Relaxed structures from a DFT study of B on Si's site next to Se on Si's site in Si (Fd-3m)

They can include metastable forms, forms that only their symmetry keeps from distorting, and reference structures, such as a clean host or a free molecule. Many lattices were held, and may come from another functional. Learned potentials proposed many of the starting structures, and made any amorphous part.

A supercell with the defect (1 B, 1 Se and 214 Si atoms, charge +1), relaxed in r2SCAN:
216
Lattice="16.3327 0 0 0 0 16.3327 0 -16.3327 0" pbc="T T T"
Si 6.117 -15.653 0.674
Si 11.566 -15.651 0.683
Si 0.677 -15.65 0.677
Si 3.4 -12.932 0.677
Si 8.845 -12.931 0.683
Si 14.289 -12.929 0.683
Si 0.678 -10.213 0.677
Si 6.125 -10.209 0.68
Si 11.569 -10.207 0.682
Si 3.404 -7.488 0.678
Si 8.849 -7.486 0.679
Si 14.292 -7.478 0.675
Si 0.679 -4.762 0.677
Si 6.128 -4.764 0.677
Si 11.571 -4.761 0.676
Si 3.402 -2.04 0.676
Si 8.853 -2.04 0.674
Si 14.29 -2.038 0.677
Si 4.763 -14.289 2.039
Si 10.207 -14.291 2.045
Si 15.652 -14.291 2.041
Si 2.041 -11.573 2.043
Si 7.486 -11.569 2.042
Si 12.93 -11.569 2.046
Si 4.765 -8.848 2.04
Si 10.209 -8.847 2.041
Si 15.65 -8.848 2.041
Si 2.041 -6.126 2.035
Si 7.489 -6.125 2.039
Si 12.93 -6.123 2.04
Si 4.767 -3.4 2.034
Si 10.213 -3.401 2.041
Si 15.651 -3.401 2.036
Si 2.042 -0.677 2.035
Si 7.489 -0.678 2.038
Si 12.931 -0.68 2.041
Si 3.399 -15.652 3.4
Si 8.854 -15.656 3.411
Si 14.287 -15.649 3.402
Si 0.675 -12.934 3.409
Si 6.126 -12.933 3.403
Si 11.57 -12.933 3.408
Si 3.404 -10.212 3.401
Si 8.849 -10.21 3.403
Si 14.293 -10.216 3.411
Si 0.684 -7.487 3.402
Si 6.129 -7.489 3.399
Si 11.572 -7.488 3.402
Si 3.412 -4.772 3.391
Si 8.851 -4.765 3.399
Si 14.293 -4.76 3.402
Si 0.681 -2.039 3.392
Si 6.126 -2.045 3.401
Si 11.574 -2.039 3.408
Si 2.046 -3.405 4.74
Si 2.046 -14.294 4.77
Si 7.488 -14.292 4.765
Si 12.931 -14.294 4.773
Si 4.766 -11.571 4.763
Si 10.209 -11.571 4.766
Si 15.649 -11.585 4.782
Si 2.041 -8.853 4.762
Si 7.489 -8.849 4.763
Si 12.931 -8.849 4.766
Si 4.769 -6.129 4.76
Si 10.211 -6.127 4.762
Si 15.646 -6.125 4.763
Si 7.493 -3.402 4.76
Si 12.934 -3.407 4.771
Si 4.766 -0.671 4.76
Si 10.224 -0.68 4.78
Si 15.654 -0.681 4.754
Si 6.126 -15.654 6.129
Si 0.647 -15.641 6.132
Si 3.4 -12.927 6.128
Si 8.851 -12.935 6.128
Si 0.68 -10.212 6.127
Si 6.128 -10.212 6.125
Si 11.572 -10.214 6.128
Si 3.412 -7.498 6.117
Si 8.851 -7.49 6.125
Si 14.293 -7.488 6.129
Si 0.715 -4.775 6.113
Si 6.137 -4.773 6.117
Si 11.566 -4.763 6.128
Si 3.416 -2.074 6.112
Si 8.85 -2.043 6.125
Si 14.282 -2.011 6.131
Si 11.595 -15.659 6.153
Si 14.293 -12.958 6.153
Si 15.608 -3.459 7.434
Si 2.1 -0.634 7.427
Si 4.758 -14.294 7.482
Si 10.215 -14.295 7.489
Si 2.039 -11.57 7.49
Si 7.487 -11.574 7.487
Si 12.932 -11.577 7.491
Si 4.767 -8.854 7.488
Si 15.651 -8.853 7.487
Si 10.214 -8.848 7.486
Si 2.046 -6.148 7.482
Si 7.492 -6.129 7.486
Si 12.934 -6.119 7.482
Si 4.788 -3.406 7.482
Si 10.207 -3.402 7.488
Si 7.492 -0.679 7.485
Si 12.964 -0.667 7.55
Si 15.633 -14.327 7.551
Si 8.849 -15.652 8.849
Si 3.402 -10.213 8.849
Si 0.68 -7.496 8.85
Si 6.126 -7.488 8.844
Si 3.414 -4.775 8.814
Si 8.85 -4.765 8.847
Si 6.135 -2.041 8.847
Si 11.566 -2.042 8.848
Si 3.396 -15.642 8.88
Si 11.586 -12.95 8.853
Si 0.678 -12.931 8.85
Si 6.119 -12.934 8.852
Si 8.853 -10.215 8.85
Si 14.29 -10.212 8.851
Si 11.574 -7.482 8.852
Si 14.28 -4.76 8.882
Se 0.625 -1.981 8.903
Si 14.392 -15.758 8.992
Si 1.977 -14.326 10.228
Si 7.486 -14.292 10.208
Si 12.952 -14.315 10.22
Si 4.747 -11.584 10.213
Si 10.219 -11.581 10.21
Si 15.648 -11.572 10.213
Si 2.041 -8.853 10.211
Si 7.488 -8.85 10.21
Si 12.93 -8.849 10.209
Si 4.764 -6.126 10.215
Si 10.223 -6.109 10.209
Si 15.652 -6.137 10.21
Si 7.491 -3.403 10.209
Si 12.963 -3.34 10.223
Si 4.773 -0.682 10.206
Si 10.209 -0.677 10.211
Si 2.094 -3.459 10.253
B 15.472 -0.502 10.388
Si 0.533 -15.755 11.469
Si 14.394 -1.899 11.464
Si 6.125 -15.649 11.573
Si 11.564 -15.646 11.576
Si 3.375 -12.957 11.569
Si 8.843 -12.928 11.571
Si 14.282 -12.928 11.577
Si 0.677 -10.211 11.572
Si 6.116 -10.213 11.569
Si 11.565 -10.208 11.572
Si 3.397 -7.486 11.569
Si 8.852 -7.478 11.566
Si 14.285 -7.489 11.576
Si 0.644 -4.758 11.581
Si 6.124 -4.76 11.567
Si 11.594 -4.737 11.564
Si 3.395 -2.009 11.579
Si 8.848 -2.04 11.57
Si 4.756 -14.291 12.929
Si 10.202 -14.287 12.933
Si 15.64 -14.311 12.91
Si 2.037 -11.574 12.93
Si 7.482 -11.567 12.93
Si 12.925 -11.564 12.935
Si 4.761 -8.846 12.931
Si 10.206 -8.843 12.93
Si 15.651 -8.848 12.932
Si 2.044 -6.117 12.927
Si 7.487 -6.122 12.928
Si 12.93 -6.115 12.928
Si 4.755 -3.406 12.926
Si 10.213 -3.398 12.927
Si 15.633 -3.339 12.897
Si 1.978 -0.662 12.896
Si 7.485 -0.68 12.929
Si 12.952 -0.668 12.906
Si 3.375 -15.653 14.265
Si 8.844 -15.651 14.293
Si 14.282 -15.645 14.294
Si 0.675 -12.946 14.275
Si 6.12 -12.93 14.291
Si 11.565 -12.928 14.295
Si 3.399 -10.21 14.289
Si 8.845 -10.207 14.291
Si 14.288 -10.207 14.295
Si 0.674 -7.48 14.288
Si 6.126 -7.486 14.289
Si 11.569 -7.482 14.289
Si 3.399 -4.761 14.294
Si 8.849 -4.761 14.287
Si 14.292 -4.737 14.265
Si 0.678 -2.04 14.291
Si 6.118 -2.037 14.287
Si 11.586 -2.037 14.272
Si 2.038 -14.291 15.646
Si 15.65 -11.578 15.644
Si 2.04 -8.845 15.648
Si 4.766 -6.125 15.65
Si 15.648 -6.106 15.637
Si 7.486 -3.4 15.646
Si 12.931 -3.397 15.646
Si 4.747 -0.675 15.636
Si 10.218 -0.677 15.64
Si 15.649 -0.675 15.649
Si 7.483 -14.289 15.652
Si 12.926 -14.287 15.657
Si 4.762 -11.567 15.652
Si 10.206 -11.567 15.654
Si 7.486 -8.846 15.652
Si 12.929 -8.843 15.653
Si 10.208 -6.122 15.651
Si 2.039 -3.399 15.652

A supercell with the defect (1 B, 1 Se and 62 Si atoms, charge +1), relaxed in HSE06:
64
Lattice="10.8884 0 0 0 0 10.8885 0 -10.8885 0" pbc="T T T"
Si 5.981 -10.323 0.577
Si 3.518 -1.908 0.564
Si 0.675 -10.199 0.691
Si 3.384 -7.492 0.7
Si 8.822 -7.504 0.68
Si 6.077 -4.766 0.701
Si 0.691 -4.745 0.679
Si 8.842 -2.009 0.692
Si 4.757 -8.877 2.015
Si 10.2 -8.839 2.045
Si 2.034 -6.114 2.049
Si 7.488 -6.121 2.038
Si 10.206 -3.4 2.037
Si 4.741 -3.345 2.013
Si 2.075 -0.668 2.007
Si 7.431 -0.661 2.007
Si 3.39 -10.199 3.407
Si 8.825 -10.209 3.383
Si 0.676 -7.484 3.408
Si 6.113 -7.5 3.388
Si 8.849 -4.766 3.401
Si 3.403 -4.745 3.391
Si 0.699 -2.035 3.383
Si 6.122 -2.04 3.396
Si 7.484 -3.399 4.746
Si 10.221 -0.663 4.75
Si 2.038 -8.84 4.772
Si 7.491 -8.844 4.76
Si 4.752 -6.129 4.761
Si 10.209 -6.122 4.763
Si 2.045 -3.4 4.765
Si 4.764 -0.676 4.752
Si 0.7 -10.211 6.147
Si 6.088 -10.19 6.127
Si 3.404 -7.505 6.149
Si 8.849 -7.488 6.123
Si 0.683 -4.766 6.123
Si 6.152 -4.774 6.118
Si 8.861 -2.068 6.11
Si 3.391 -2.009 6.129
Si 4.708 -3.454 7.447
Si 7.545 -0.618 7.427
Si 4.739 -8.879 7.545
Si 10.213 -8.845 7.481
Si 2.045 -6.122 7.483
Si 7.482 -6.143 7.49
Si 10.225 -3.4 7.486
Si 2.076 -0.662 7.541
Si 8.853 -4.773 8.819
Si 0.687 -2.042 8.848
Si 8.846 -10.191 8.884
Si 0.695 -7.501 8.859
Si 6.118 -7.497 8.855
Si 3.383 -4.768 8.894
Se 6.055 -1.954 8.915
Si 3.507 -10.323 8.991
Si 2.069 -8.876 10.217
Si 7.428 -8.88 10.234
Si 4.755 -6.144 10.217
Si 10.209 -6.129 10.219
Si 2.069 -3.346 10.229
Si 10.22 -0.678 10.207
Si 7.523 -3.454 10.263
B 4.641 -0.555 10.33

A supercell with the defect (1 B, 1 Se and 62 Si atoms, charge +1), relaxed in PBEsol:
64
Lattice="10.8884 0 0 0 0 10.8885 0 -10.8885 0" pbc="T T T"
Si 3.538 -1.899 0.545
Si 5.977 -10.343 0.557
Si 0.677 -10.2 0.689
Si 3.382 -7.499 0.702
Si 8.82 -7.502 0.682
Si 6.066 -4.771 0.709
Si 0.69 -4.745 0.68
Si 8.845 -2.006 0.697
Si 4.762 -8.89 2.004
Si 10.202 -8.837 2.041
Si 2.034 -6.115 2.048
Si 7.488 -6.118 2.042
Si 10.205 -3.402 2.04
Si 4.733 -3.341 2.014
Si 2.087 -0.67 1.996
Si 7.431 -0.654 2.005
Si 3.392 -10.199 3.405
Si 8.826 -10.205 3.381
Si 0.674 -7.483 3.407
Si 6.109 -7.503 3.384
Si 8.846 -4.761 3.406
Si 3.402 -4.746 3.393
Si 0.705 -2.033 3.377
Si 6.123 -2.039 3.392
Si 4.766 -0.677 4.75
Si 10.222 -0.66 4.747
Si 2.038 -8.839 4.769
Si 7.493 -8.84 4.758
Si 4.749 -6.13 4.764
Si 10.207 -6.121 4.763
Si 2.042 -3.402 4.767
Si 7.48 -3.394 4.752
Si 0.701 -10.21 6.146
Si 6.083 -10.181 6.123
Si 8.847 -7.483 6.125
Si 0.677 -4.763 6.124
Si 6.148 -4.769 6.125
Si 8.857 -2.061 6.114
Si 3.387 -2.006 6.126
Si 3.4 -7.504 6.15
Si 7.545 -0.598 7.428
Si 4.73 -8.881 7.547
Si 10.215 -8.841 7.478
Si 2.041 -6.119 7.483
Si 7.479 -6.141 7.495
Si 4.689 -3.457 7.453
Si 10.22 -3.396 7.489
Si 2.078 -0.657 7.541
Si 8.848 -4.766 8.825
Si 0.69 -2.041 8.847
Si 8.848 -10.181 8.889
Si 0.7 -7.505 8.862
Si 6.116 -7.5 8.855
Si 3.375 -4.771 8.903
Se 6.036 -1.928 8.937
Si 3.526 -10.345 8.996
Si 2.081 -8.89 10.211
Si 7.424 -8.88 10.242
Si 4.752 -6.151 10.22
Si 10.208 -6.13 10.221
Si 2.07 -3.342 10.237
Si 10.221 -0.679 10.205
Si 7.518 -3.456 10.284
B 4.698 -0.608 10.275

A supercell with the defect (1 B, 1 Se and 62 Si atoms, charge +1), relaxed in RPBE:
64
Lattice="10.8884 0 0 0 0 10.8885 0 -10.8885 0" pbc="T T T"
Si 5.979 -10.334 0.566
Si 3.528 -1.903 0.555
Si 0.677 -10.2 0.69
Si 3.384 -7.496 0.701
Si 8.821 -7.503 0.681
Si 6.071 -4.769 0.707
Si 0.691 -4.746 0.679
Si 8.845 -2.007 0.695
Si 4.76 -8.884 2.01
Si 10.201 -8.839 2.043
Si 2.034 -6.115 2.048
Si 7.488 -6.12 2.041
Si 10.206 -3.401 2.04
Si 4.736 -3.344 2.015
Si 2.081 -0.67 2.001
Si 7.431 -0.658 2.006
Si 3.391 -10.199 3.406
Si 8.825 -10.208 3.381
Si 0.675 -7.483 3.407
Si 6.111 -7.501 3.386
Si 8.847 -4.763 3.404
Si 3.403 -4.746 3.392
Si 0.703 -2.034 3.38
Si 6.123 -2.039 3.394
Si 7.481 -3.396 4.75
Si 10.222 -0.661 4.748
Si 2.038 -8.84 4.77
Si 7.492 -8.841 4.757
Si 4.75 -6.13 4.763
Si 10.208 -6.121 4.763
Si 2.043 -3.402 4.766
Si 4.765 -0.676 4.751
Si 0.7 -10.211 6.146
Si 6.086 -10.182 6.123
Si 3.402 -7.504 6.149
Si 8.849 -7.485 6.123
Si 0.68 -4.764 6.124
Si 6.149 -4.772 6.121
Si 8.86 -2.063 6.111
Si 3.388 -2.007 6.126
Si 4.693 -3.459 7.446
Si 7.549 -0.602 7.423
Si 4.733 -8.88 7.546
Si 10.214 -8.842 7.479
Si 2.043 -6.121 7.483
Si 7.48 -6.143 7.493
Si 10.222 -3.398 7.488
Si 2.076 -0.659 7.541
Si 8.851 -4.77 8.823
Si 0.688 -2.041 8.848
Si 8.848 -10.183 8.886
Si 0.698 -7.502 8.861
Si 6.117 -7.498 8.856
Si 3.378 -4.77 8.899
Se 6.045 -1.936 8.928
Si 3.516 -10.333 8.993
Si 2.074 -8.883 10.213
Si 7.425 -8.88 10.239
Si 4.753 -6.148 10.219
Si 10.209 -6.13 10.221
Si 2.069 -3.344 10.235
Si 10.22 -0.679 10.206
Si 7.524 -3.46 10.28
B 4.67 -0.583 10.301

A supercell with the defect (1 B, 1 Se and 62 Si atoms, charge +1), relaxed in r2SCAN:
64
Lattice="10.8884 0 0 0 0 10.8885 0 -10.8885 0" pbc="T T T"
Si 5.981 -10.308 0.581
Si 3.502 -1.9 0.578
Si 0.674 -10.196 0.693
Si 3.389 -7.482 0.694
Si 8.824 -7.504 0.678
Si 6.089 -4.759 0.694
Si 0.698 -4.742 0.675
Si 8.843 -2.007 0.692
Si 4.752 -8.866 2.023
Si 10.196 -8.841 2.048
Si 2.034 -6.114 2.047
Si 7.487 -6.123 2.038
Si 10.208 -3.404 2.037
Si 4.743 -3.344 2.009
Si 2.062 -0.668 2.02
Si 7.427 -0.66 2.009
Si 3.389 -10.195 3.407
Si 8.824 -10.211 3.385
Si 0.678 -7.484 3.405
Si 6.12 -7.498 3.391
Si 8.853 -4.768 3.397
Si 3.406 -4.743 3.384
Si 0.695 -2.035 3.388
Si 6.121 -2.038 3.396
Si 7.486 -3.403 4.742
Si 7.487 -8.851 4.766
Si 2.034 -8.842 4.775
Si 4.751 -6.131 4.758
Si 10.209 -6.126 4.763
Si 2.046 -3.404 4.763
Si 4.76 -0.676 4.753
Si 10.214 -0.668 4.756
Si 0.698 -10.214 6.147
Si 6.089 -10.195 6.129
Si 3.406 -7.505 6.146
Si 8.853 -7.493 6.121
Si 0.688 -4.769 6.119
Si 6.156 -4.779 6.11
Si 8.862 -2.073 6.108
Si 3.391 -2.007 6.128
Si 4.716 -3.459 7.43
Si 7.543 -0.632 7.428
Si 4.743 -8.88 7.545
Si 10.208 -8.852 7.486
Si 2.046 -6.125 7.485
Si 7.486 -6.147 7.486
Si 10.228 -3.405 7.484
Si 2.073 -0.664 7.544
Si 8.863 -4.781 8.816
Si 0.685 -2.041 8.848
Si 8.843 -10.197 8.882
Si 0.695 -7.501 8.853
Si 6.122 -7.493 8.851
Si 3.391 -4.761 8.882
Se 6.064 -1.981 8.908
Si 3.502 -10.311 8.989
Si 2.062 -8.869 10.221
Si 7.427 -8.88 10.229
Si 4.76 -6.137 10.213
Si 10.214 -6.133 10.221
Si 2.073 -3.345 10.225
Si 10.218 -0.679 10.21
Si 7.543 -3.461 10.256
B 4.59 -0.507 10.382
